Relaxed surfaces of SrPd5Sb3 (Cmcm)

Miller indices refer to the conventional cell with roughly a = 4.2 Å, b = 13.9 Å, c = 13.3 Å. A slab's termination, or an adsorbate's site, needn't be the most stable one. Unless it was free, the lattice is the bulk crystal's, which may come from another functional.

A (010) slab (20 Pd, 12 Sb and 4 Sr atoms), relaxed in RPBE:
36
Lattice="4.2531 0 0 0 13.5204 0 0 0 27.8583" pbc="T T F"
Pd 0 7.658 7.835
Pd 0 12.623 7.835
Sb 2.127 0.608 8.482
Sb 2.127 6.153 8.482
Sr 0 3.38 8.83
Sb 0 10.14 8.81
Pd 2.127 8.686 9.714
Pd 2.127 11.595 9.714
Pd 0 0.12 10.442
Pd 0 6.641 10.442
Pd 2.127 1.979 11.061
Pd 2.127 4.781 11.061
Sb 2.127 7.288 12.04
Sb 2.127 12.992 12.04
Sb 0 3.38 12.187
Sr 0 10.14 12.605
Pd 0 0.897 13.23
Pd 0 5.864 13.23
Pd 2.127 7.657 14.628
Pd 2.127 12.624 14.628
Sr 2.127 3.38 15.253
Sb 2.127 10.14 15.671
Sb 0 0.528 15.818
Sb 0 6.232 15.818
Pd 0 8.74 16.797
Pd 0 11.541 16.797
Pd 2.127 6.88 17.416
Pd 2.127 13.401 17.416
Pd 0 1.926 18.145
Pd 0 4.834 18.145
Sb 2.127 3.38 19.048
Sr 2.127 10.14 19.028
Sb 0 7.368 19.376
Sb 0 12.913 19.376
Pd 2.127 0.897 20.024
Pd 2.127 5.863 20.024

A (010) slab with CO added as an adsorbate (1 C, 1 O, 40 Pd, 24 Sb and 8 Sr atoms), relaxed in RPBE with the first 48 atoms held:
74
Lattice="8.5062 0 0 0 13.5204 0 0 0 27.8583" pbc="T T F"
Pd 0 7.658 6.585
Pd 4.253 7.658 6.585
Pd 0 12.623 6.585
Pd 4.253 12.623 6.585
Sb 2.127 0.608 7.232
Sb 6.38 0.608 7.232
Sb 2.127 6.153 7.232
Sb 6.38 6.153 7.232
Sr 0 3.38 7.58
Sr 4.253 3.38 7.58
Sb 0 10.14 7.56
Sb 4.253 10.14 7.56
Pd 2.127 8.686 8.464
Pd 6.38 8.686 8.464
Pd 2.127 11.595 8.464
Pd 6.38 11.595 8.464
Pd 0 0.12 9.192
Pd 4.253 0.12 9.192
Pd 0 6.641 9.192
Pd 4.253 6.641 9.192
Pd 2.127 1.979 9.811
Pd 6.38 1.979 9.811
Pd 2.127 4.781 9.811
Pd 6.38 4.781 9.811
Sb 2.127 7.288 10.79
Sb 6.38 7.288 10.79
Sb 2.127 12.992 10.79
Sb 6.38 12.992 10.79
Sb 0 3.38 10.937
Sb 4.253 3.38 10.937
Sr 0 10.14 11.355
Sr 4.253 10.14 11.355
Pd 0 0.897 11.98
Pd 4.253 0.897 11.98
Pd 0 5.864 11.98
Pd 4.253 5.864 11.98
Pd 2.127 7.657 13.378
Pd 6.38 7.657 13.378
Pd 2.127 12.624 13.378
Pd 6.38 12.624 13.378
Sr 2.127 3.38 14.003
Sr 6.38 3.38 14.003
Sb 2.127 10.14 14.421
Sb 6.38 10.14 14.421
Sb 0 0.528 14.568
Sb 4.253 0.528 14.568
Sb 0 6.232 14.568
Sb 4.253 6.232 14.568
Pd 4.273 8.734 15.502
Pd 8.486 8.734 15.502
Pd 0 11.536 15.566
Pd 4.253 11.536 15.566
Pd 2.127 6.875 16.148
Pd 2.127 13.4 16.166
Pd 6.38 13.412 16.159
Pd 6.38 6.798 16.286
Pd 0.007 1.928 16.883
Pd 4.246 1.928 16.883
Pd 4.262 4.825 16.881
Pd 8.498 4.825 16.881
Sb 2.127 3.385 17.795
Sb 6.38 3.371 17.756
Sr 2.127 10.16 17.766
Sr 6.38 10.163 17.77
Sb 0.016 7.386 18.047
Sb 4.237 7.386 18.047
Sb 0.004 12.929 18.129
Sb 4.249 12.929 18.129
Pd 2.127 5.878 18.739
Pd 2.127 0.907 18.786
Pd 6.38 0.904 18.771
Pd 6.38 5.872 18.945
C 6.38 5.622 20.852
O 6.38 5.508 22.003

A (010) slab with CO added as an adsorbate (1 C, 1 O, 40 Pd, 24 Sb and 8 Sr atoms), relaxed in RPBE with the first 48 atoms held:
74
Lattice="8.5062 0 0 0 13.5204 0 0 0 27.8583" pbc="T T F"
Pd 0 7.658 6.585
Pd 4.253 7.658 6.585
Pd 0 12.623 6.585
Pd 4.253 12.623 6.585
Sb 2.127 0.608 7.232
Sb 6.38 0.608 7.232
Sb 2.127 6.153 7.232
Sb 6.38 6.153 7.232
Sr 0 3.38 7.58
Sr 4.253 3.38 7.58
Sb 0 10.14 7.56
Sb 4.253 10.14 7.56
Pd 2.127 8.686 8.464
Pd 6.38 8.686 8.464
Pd 2.127 11.595 8.464
Pd 6.38 11.595 8.464
Pd 0 0.12 9.192
Pd 4.253 0.12 9.192
Pd 0 6.641 9.192
Pd 4.253 6.641 9.192
Pd 2.127 1.979 9.811
Pd 6.38 1.979 9.811
Pd 2.127 4.781 9.811
Pd 6.38 4.781 9.811
Sb 2.127 7.288 10.79
Sb 6.38 7.288 10.79
Sb 2.127 12.992 10.79
Sb 6.38 12.992 10.79
Sb 0 3.38 10.937
Sb 4.253 3.38 10.937
Sr 0 10.14 11.355
Sr 4.253 10.14 11.355
Pd 0 0.897 11.98
Pd 4.253 0.897 11.98
Pd 0 5.864 11.98
Pd 4.253 5.864 11.98
Pd 2.127 7.657 13.378
Pd 6.38 7.657 13.378
Pd 2.127 12.624 13.378
Pd 6.38 12.624 13.378
Sr 2.127 3.38 14.003
Sr 6.38 3.38 14.003
Sb 2.127 10.14 14.421
Sb 6.38 10.14 14.421
Sb 0 0.528 14.568
Sb 4.253 0.528 14.568
Sb 0 6.232 14.568
Sb 4.253 6.232 14.568
Pd 0 11.546 15.332
Pd 4.253 8.746 15.537
Pd 4.253 11.561 15.532
Pd 0 8.738 15.601
Pd 2.141 6.892 16.178
Pd 6.365 6.892 16.178
Pd 2.133 13.466 16.318
Pd 6.373 13.466 16.318
Pd 0 2.278 16.457
Pd 4.253 2.03 16.849
Pd 4.253 4.913 16.914
Pd 0 5.021 16.973
Sb 2.119 3.496 17.746
Sb 6.388 3.496 17.746
Sr 2.201 10.114 17.787
Sr 6.305 10.114 17.787
Sb 0 12.557 17.893
Sb 4.253 13.11 18.095
Sb 4.253 7.4 18.168
Sb 0 7.458 18.207
Pd 1.422 1.125 18.844
Pd 7.084 1.125 18.844
Pd 2.125 5.955 18.844
Pd 6.381 5.955 18.844
C 0 1.608 20.239
O 0 1.909 21.374
